Relaxed structures: Pm-3m NiAl(111) on F-43m GaP(111)B

4 cells of NiAl(111) on 4 of GaP(111)B, with [1-10] along [10-1]; the film is strained by −4.9% and −4.9% in the plane and +2.7% along its normal. The learned potential PET-MAD placed the film on the substrate, for up to three pairs of terminations. DFT then relaxed up to 6 Å on each side of the interface, with the rest of the substrate held and the rest of the film rigid, and the same atoms of each slab alone.

The interface (28 Al, 32 Ga, 28 Ni and 32 P atoms), relaxed in r2SCAN+rVV10:
120
Lattice="7.6854 0 0 -3.8427 6.6558 0 0 0 50.4" pbc="T T F"
Ga 1.921 1.27 7.543
Ga 0.139 4.359 7.541
Ga 3.709 4.362 7.541
P -0.211 2.099 7.643
P 4.053 2.099 7.643
P 1.922 5.79 7.645
P -1.918 5.549 7.712
Ga -0.006 2.216 10.035
Ga 3.852 2.216 10.035
Ga 1.924 5.557 10.036
Ga -1.919 5.549 10.123
P 1.923 3.329 10.849
P 3.851 0.005 10.861
P 7.681 0.006 10.861
P 5.765 3.322 10.861
Ga 0 0 13.204
Ga 3.843 0 13.204
Ga -1.921 3.328 13.204
Ga 1.921 3.328 13.204
P 1.921 1.109 13.989
P 5.764 1.109 13.989
P 0 4.437 13.989
P 3.843 4.437 13.989
Ga 1.921 1.109 16.342
Ga 5.764 1.109 16.342
Ga 0 4.437 16.342
Ga 3.843 4.437 16.342
P 0 2.219 17.126
P 3.843 2.219 17.126
P -1.921 5.546 17.126
P 1.921 5.546 17.126
Ga 0 2.219 19.48
Ga 3.843 2.219 19.48
Ga -1.921 5.546 19.48
Ga 1.921 5.546 19.48
P 0 0 20.264
P 3.843 0 20.264
P -1.921 3.328 20.264
P 1.921 3.328 20.264
Ga 0 0 22.617
Ga 3.843 0 22.617
Ga -1.921 3.328 22.617
Ga 1.921 3.328 22.617
P 1.921 1.109 23.402
P 5.764 1.109 23.402
P 0 4.437 23.402
P 3.843 4.437 23.402
Ga 1.963 1.088 25.75
Ga 5.727 1.088 25.75
Ga 0.002 4.484 25.75
Ga 3.845 4.438 25.771
P 0.002 2.22 26.387
P 3.845 2.224 26.583
P -1.923 5.546 26.583
P 1.927 5.546 26.583
Ga 0 2.221 28.657
Ga 3.846 2.163 28.967
Ga -1.868 5.579 28.967
Ga 1.872 5.579 28.967
P 0.003 0.009 29.754
P -1.915 3.329 29.754
P 1.92 3.328 29.753
P 3.845 0.003 29.853
Ga 0.008 2.224 31.195
Ni 0.007 0.026 31.978
Ni 3.849 0.005 32.018
Ni -1.894 3.321 31.98
Ni 1.912 3.322 31.978
Al 3.851 4.442 32.618
Al 1.973 1.089 32.708
Al 5.726 1.088 32.708
Al 0.007 4.494 32.708
Ni 0.006 2.224 33.642
Ni 3.849 2.245 33.602
Ni -1.933 5.542 33.602
Ni 1.944 5.542 33.604
Al -1.922 3.338 34.447
Al 1.941 3.338 34.447
Al -3.833 6.648 34.447
Al 3.852 0.004 34.459
Ni 1.926 1.117 35.292
Ni 5.783 1.116 35.291
Ni 0.012 4.432 35.291
Ni 3.855 4.44 35.307
Al 3.851 2.219 36.143
Al -1.909 5.554 36.143
Al 1.926 5.553 36.143
Al 0.008 2.224 36.165
Ni 0.008 0 36.985
Ni 3.85 0.006 36.991
Ni -1.918 3.336 36.982
Ni 1.933 3.336 36.985
Al 1.929 1.115 37.856
Al 5.772 1.115 37.856
Al 0.008 4.443 37.856
Al 3.85 4.443 37.856
Ni 0.008 2.224 38.702
Ni 3.851 2.224 38.702
Ni -1.913 5.552 38.702
Ni 1.929 5.552 38.702
Al 0.008 0.005 39.542
Al 3.85 0.005 39.542
Al -1.914 3.333 39.542
Al 1.929 3.333 39.542
Ni 1.929 1.115 40.38
Ni 5.772 1.115 40.38
Ni 0.008 4.442 40.38
Ni 3.85 4.442 40.38
Al 0.007 2.224 41.287
Al 3.85 2.224 41.287
Al -1.914 5.552 41.287
Al 1.929 5.552 41.287
Ni 0.007 0.005 42.032
Ni 3.85 0.005 42.032
Ni -1.914 3.333 42.032
Ni 1.928 3.333 42.032
Al 1.927 1.113 42.923
Al 5.77 1.113 42.923
Al 0.006 4.441 42.923
Al 3.849 4.441 42.923

The strained slab of Pm-3m NiAl(111) alone (28 Al and 28 Ni atoms), relaxed in r2SCAN+rVV10:
56
Lattice="7.6854 0 0 -3.8427 6.6558 0 0 0 24" pbc="T T F"
Ni 0.008 0.01 6.571
Ni 3.851 0.01 6.571
Ni -1.913 3.338 6.571
Ni 1.929 3.338 6.571
Al 1.931 1.118 7.143
Al 5.773 1.118 7.143
Al 0.009 4.446 7.143
Al 3.852 4.446 7.143
Ni 0.009 2.228 8.019
Ni 3.852 2.228 8.018
Ni -1.913 5.556 8.018
Ni 1.93 5.556 8.018
Al 0.012 0.007 8.916
Al 3.854 0.007 8.916
Al -1.91 3.335 8.916
Al 1.933 3.335 8.916
Ni 1.935 1.116 9.731
Ni 5.778 1.116 9.73
Ni 0.014 4.444 9.731
Ni 3.856 4.444 9.73
Al 0.012 2.226 10.6
Al 3.855 2.226 10.6
Al -1.909 5.554 10.6
Al 1.933 5.554 10.6
Ni 0.012 0.007 11.433
Ni 3.855 0.007 11.432
Ni -1.909 3.335 11.432
Ni 1.934 3.335 11.432
Al 1.934 1.116 12.311
Al 5.777 1.116 12.311
Al 0.012 4.444 12.311
Al 3.855 4.444 12.311
Ni 0.013 2.226 13.157
Ni 3.856 2.226 13.157
Ni -1.908 5.554 13.157
Ni 1.934 5.554 13.157
Al 0.012 0.007 13.998
Al 3.855 0.007 13.998
Al -1.909 3.335 13.998
Al 1.934 3.335 13.998
Ni 1.934 1.116 14.835
Ni 5.777 1.116 14.835
Ni 0.013 4.444 14.835
Ni 3.855 4.444 14.835
Al 0.012 2.225 15.742
Al 3.855 2.225 15.742
Al -1.909 5.553 15.742
Al 1.934 5.553 15.742
Ni 0.012 0.006 16.488
Ni 3.855 0.006 16.488
Ni -1.909 3.334 16.488
Ni 1.933 3.334 16.488
Al 1.932 1.115 17.378
Al 5.775 1.115 17.378
Al 0.011 4.443 17.378
Al 3.854 4.443 17.378

The interface (28 Al, 32 Ga, 28 Ni and 32 P atoms), relaxed in r2SCAN+rVV10:
120
Lattice="7.6854 0 0 -3.8427 6.6558 0 0 0 50.4" pbc="T T F"
P 3.844 4.443 6.868
Ga 3.846 2.469 8.383
Ga -2.137 5.426 8.39
Ga 2.137 5.429 8.388
P 3.84 0.002 8.854
Ga 0.003 2.227 9.183
P 1.94 3.34 9.477
P 5.75 3.339 9.48
P 3.843 6.647 9.477
Ga 3.841 0.005 11.402
Ga -0.001 0.017 11.813
Ga -1.903 3.321 11.815
Ga 1.908 3.322 11.814
P 1.972 1.081 12.473
P 5.71 1.078 12.473
P 3.844 4.438 12.518
P 0.001 4.501 12.473
Ga 1.921 1.109 14.838
Ga 5.764 1.109 14.838
Ga 0 4.437 14.838
Ga 3.843 4.437 14.838
P 0 2.219 15.623
P 3.843 2.219 15.623
P -1.921 5.546 15.623
P 1.921 5.546 15.623
Ga 0 2.219 17.976
Ga 3.843 2.219 17.976
Ga -1.921 5.546 17.976
Ga 1.921 5.546 17.976
P 0 0 18.76
P 3.843 0 18.76
P -1.921 3.328 18.76
P 1.921 3.328 18.76
Ga 0 0 21.114
Ga 3.843 0 21.114
Ga -1.921 3.328 21.114
Ga 1.921 3.328 21.114
P 1.921 1.109 21.898
P 5.764 1.109 21.898
P 0 4.437 21.898
P 3.843 4.437 21.898
Ga 1.921 1.109 24.251
Ga 5.764 1.109 24.251
Ga 0 4.437 24.251
Ga 3.843 4.437 24.251
P 0 2.219 25.036
P 3.843 2.219 25.036
P -1.921 5.546 25.036
P 1.921 5.546 25.036
Ga 1.914 5.543 27.325
Ga -0.121 2.275 27.412
Ga 3.974 2.296 27.417
Ga -1.935 5.417 27.413
P 3.814 0.019 28.074
P 1.922 3.295 28.075
P 3.837 6.655 28.147
P -1.907 3.338 28.467
Ga 1.727 3.904 30.271
Ga 0.394 6.205 30.272
Ga 3.078 6.219 30.291
Ga -0.395 4.21 31.661
P 1.642 0.947 31.918
P 5.513 1.01 31.911
P 3.631 4.273 31.91
Ni 1.706 3.136 32.523
Ni -0.274 6.563 32.524
Ni 5.427 3.136 32.613
Ni 3.581 6.504 32.592
Al -0.262 2.088 33.404
Al -2.166 5.386 33.408
Al 1.619 5.373 33.437
Al 3.549 2.048 33.495
Ni 1.625 0.94 34.234
Ni 5.504 0.947 34.272
Ni -0.286 4.272 34.268
Ni 3.569 4.291 34.267
Al 1.64 3.168 35.151
Al 5.484 3.171 35.161
Al -0.282 6.494 35.152
Al 3.571 6.499 35.178
Ni -0.284 2.072 35.994
Ni 3.565 2.062 36.013
Ni -2.193 5.381 35.998
Ni 1.642 5.389 35.982
Al 1.642 0.95 36.849
Al 5.488 0.946 36.859
Al -0.273 4.282 36.855
Al 3.561 4.284 36.857
Ni 1.642 3.167 37.683
Ni 5.487 3.171 37.684
Ni -0.28 6.496 37.687
Ni 3.572 6.502 37.693
Al -0.278 2.062 38.569
Al 3.565 2.062 38.569
Al -2.199 5.389 38.569
Al 1.643 5.389 38.569
Ni 1.643 0.953 39.415
Ni 5.486 0.953 39.415
Ni -0.278 4.281 39.415
Ni 3.565 4.281 39.415
Al 1.644 3.171 40.255
Al 5.486 3.171 40.255
Al -0.278 6.499 40.255
Al 3.565 6.499 40.255
Ni -0.278 2.062 41.092
Ni 3.565 2.062 41.092
Ni -2.199 5.389 41.092
Ni 1.644 5.389 41.092
Al 1.644 0.952 41.999
Al 5.486 0.952 41.999
Al -0.278 4.28 41.999
Al 3.565 4.28 41.999
Ni 1.644 3.17 42.745
Ni 5.487 3.17 42.745
Ni -0.278 6.498 42.745
Ni 3.565 6.498 42.745
Al -0.278 2.059 43.635
Al 3.565 2.059 43.635
Al -2.199 5.387 43.635
Al 1.644 5.387 43.635

The interface (28 Al, 32 Ga, 28 Ni and 32 P atoms), relaxed in r2SCAN+rVV10:
120
Lattice="7.6854 0 0 -3.8427 6.6558 0 0 0 50.4" pbc="T T F"
Ga 1.921 1.27 7.459
Ga 0.139 4.359 7.457
Ga 3.709 4.362 7.457
P -0.211 2.099 7.559
P 4.053 2.099 7.558
P -1.918 5.549 7.628
P 1.922 5.79 7.561
Ga -0.006 2.216 9.95
Ga 3.852 2.216 9.951
Ga -1.919 5.549 10.039
Ga 1.924 5.557 9.952
P 3.851 0.005 10.777
P 7.681 0.006 10.776
P 1.923 3.329 10.765
P 5.765 3.322 10.776
Ga 0 0 13.12
Ga 3.843 0 13.12
Ga -1.921 3.328 13.12
Ga 1.921 3.328 13.12
P 1.921 1.109 13.904
P 5.764 1.109 13.904
P 0 4.437 13.904
P 3.843 4.437 13.904
Ga 1.921 1.109 16.258
Ga 5.764 1.109 16.258
Ga 0 4.437 16.258
Ga 3.843 4.437 16.258
P 0 2.219 17.042
P 3.843 2.219 17.042
P -1.921 5.546 17.042
P 1.921 5.546 17.042
Ga 0 2.219 19.395
Ga 3.843 2.219 19.395
Ga -1.921 5.546 19.395
Ga 1.921 5.546 19.395
P 0 0 20.18
P 3.843 0 20.18
P -1.921 3.328 20.18
P 1.921 3.328 20.18
Ga 0 0 22.533
Ga 3.843 0 22.533
Ga -1.921 3.328 22.533
Ga 1.921 3.328 22.533
P 1.921 1.109 23.317
P 5.764 1.109 23.317
P 0 4.437 23.317
P 3.843 4.437 23.317
Ga 1.918 1.108 25.682
Ga 5.761 1.125 25.666
Ga -0.018 4.428 25.666
Ga 3.855 4.427 25.665
P 1.918 5.545 26.375
P -0.005 2.218 26.478
P 3.84 2.218 26.478
P -1.925 5.544 26.478
Ga 1.915 5.544 28.691
Ga -0.024 2.226 28.841
Ga 3.851 2.225 28.841
Ga -1.929 5.527 28.841
P 1.913 3.368 29.597
P 0.031 6.631 29.594
P 3.798 6.633 29.598
P 5.756 3.326 29.682
Ga 1.912 1.104 31.662
Al 1.911 3.598 31.984
Al 0.228 6.513 31.981
Al 3.595 6.514 31.985
Al 5.752 3.325 32.068
Ni 0.103 2.148 33.08
Ni 3.718 2.147 33.077
Ni -1.931 5.674 33.077
Ni 1.911 5.542 33.241
Al 5.752 1.153 33.738
Al -0.054 4.409 33.739
Al 3.873 4.408 33.739
Al 1.909 1.105 34.172
Ni 5.75 3.325 34.676
Ni 1.909 3.37 34.687
Ni 0.028 6.629 34.687
Ni 3.79 6.629 34.687
Al -0.015 2.216 35.592
Al 3.833 2.215 35.589
Al -1.933 5.54 35.589
Al 1.908 5.543 35.636
Ni 5.752 1.108 36.372
Ni -0.015 4.431 36.373
Ni 3.832 4.432 36.369
Ni 1.908 1.105 36.537
Al 1.909 3.337 37.284
Al 5.75 3.324 37.275
Al -0.003 6.646 37.283
Al 3.818 6.645 37.284
Ni -0.014 2.215 38.148
Ni 3.829 2.215 38.148
Ni -1.935 5.543 38.148
Ni 1.907 5.543 38.148
Al 1.907 1.105 39
Al 5.75 1.105 39
Al -0.014 4.433 39
Al 3.829 4.433 39
Ni 1.907 3.324 39.828
Ni 5.75 3.324 39.828
Ni -0.014 6.652 39.828
Ni 3.829 6.652 39.828
Al -0.014 2.215 40.661
Al 3.829 2.215 40.661
Al -1.935 5.542 40.661
Al 1.908 5.542 40.661
Ni 1.908 1.105 41.531
Ni 5.75 1.105 41.531
Ni -0.014 4.433 41.531
Ni 3.829 4.433 41.531
Al 1.908 3.324 42.415
Al 5.751 3.324 42.415
Al -0.014 6.652 42.415
Al 3.829 6.652 42.415
Ni -0.013 2.215 43
Ni 3.83 2.215 43
Ni -1.934 5.542 43
Ni 1.909 5.542 43

The strained slab of Pm-3m NiAl(111) alone (28 Al and 28 Ni atoms), relaxed in r2SCAN+rVV10:
56
Lattice="7.6854 0 0 -3.8427 6.6558 0 0 0 24" pbc="T T F"
Al 1.909 3.319 6.548
Al 5.752 3.319 6.548
Al -0.012 6.647 6.548
Al 3.831 6.647 6.548
Ni -0.012 2.209 7.473
Ni 3.831 2.209 7.473
Ni -1.933 5.537 7.473
Ni 1.91 5.537 7.473
Al 1.908 1.101 8.204
Al 5.75 1.101 8.204
Al -0.014 4.429 8.204
Al 3.829 4.429 8.204
Ni 1.907 3.321 9.082
Ni 5.749 3.321 9.081
Ni -0.015 6.649 9.082
Ni 3.828 6.649 9.082
Al -0.015 2.211 9.964
Al 3.828 2.211 9.964
Al -1.936 5.539 9.964
Al 1.907 5.539 9.964
Ni 1.905 1.103 10.793
Ni 5.747 1.103 10.793
Ni -0.017 4.431 10.793
Ni 3.826 4.431 10.793
Al 1.904 3.322 11.658
Al 5.747 3.322 11.658
Al -0.017 6.65 11.658
Al 3.826 6.65 11.658
Ni -0.017 2.213 12.526
Ni 3.826 2.213 12.526
Ni -1.938 5.541 12.526
Ni 1.904 5.541 12.526
Al 1.904 1.103 13.378
Al 5.747 1.103 13.378
Al -0.017 4.431 13.378
Al 3.826 4.431 13.378
Ni 1.905 3.322 14.207
Ni 5.747 3.322 14.207
Ni -0.017 6.649 14.207
Ni 3.826 6.649 14.207
Al -0.017 2.212 15.039
Al 3.826 2.212 15.039
Al -1.938 5.54 15.039
Al 1.905 5.54 15.039
Ni 1.905 1.103 15.909
Ni 5.747 1.103 15.909
Ni -0.017 4.431 15.909
Ni 3.826 4.431 15.909
Al 1.905 3.322 16.794
Al 5.748 3.322 16.794
Al -0.017 6.649 16.794
Al 3.826 6.649 16.794
Ni -0.016 2.212 17.378
Ni 3.827 2.212 17.378
Ni -1.937 5.54 17.378
Ni 1.905 5.54 17.378
